Relaxed point defects in NaMgP (P4/nmm)

Each is one defect in a periodic cell, named by the atoms that it adds and removes. Nearby atoms may have rearranged, and its site needn't be the most stable one. Unless it was free, the lattice is the bulk crystal's, which may come from another functional.

One interstitial Mg atom (Mg17Na16P16, charge +1, atomic moments summing to 0.2 μB), relaxed in r2SCAN:
49
Lattice="0 8.6035 -6.8983 8.6035 0 -6.8983 -8.6035 0 -6.8983" pbc="T T T"
Na -1.078 7.504 -18.198
Na 1.165 5.281 -16.361
P -5.394 7.461 -15.38
P -0.994 3.18 -15.252
P 3.21 7.43 -15.269
P -1.093 7.508 -15.268
Mg -3.271 7.443 -13.88
Mg -1.066 5.34 -13.785
Mg 1.064 7.496 -13.813
Mg 5.36 7.498 -13.816
Mg 1.159 3.207 -13.696
Mg 3.208 5.311 -13.717
P -3.288 5.295 -12.456
P 1.126 0.969 -12.334
P 0.997 5.413 -12.323
P 5.419 5.414 -12.314
Mg 3.217 2.314 -11.254
Na -5.399 3.215 -11.343
Na -1.211 3.174 -11.306
Na -5.388 7.336 -11.296
Na -1.123 7.495 -11.318
Na 3.214 8.073 -11.277
Na 3.202 5.246 -10.511
Na 0.851 0.909 -9.455
Na 5.581 0.925 -9.452
Na -3.161 1.132 -9.491
Na -3.353 5.281 -9.476
Na 0.485 5.33 -9.512
Na 5.93 5.325 -9.511
P 3.21 3.104 -8.611
P -5.393 3.204 -8.413
P -1.192 3.185 -8.354
P -1.091 7.509 -8.384
Mg -5.394 1.014 -7.069
Mg 3.211 1.036 -7.064
Mg 3.207 5.292 -7.069
Mg 1.041 3.179 -7.044
Mg 5.378 3.178 -7.039
Mg 1.08 7.44 -6.977
Mg -1.134 1.045 -6.901
Mg 7.55 1.036 -6.899
Mg -1.117 5.348 -6.884
Mg -3.344 3.208 -6.793
P 1.106 5.291 -5.56
P 1.064 1.089 -5.538
P 5.349 1.09 -5.54
P -3.31 0.962 -5.442
Na -0.958 3.184 -4.407
Na 0.97 1.12 -2.598
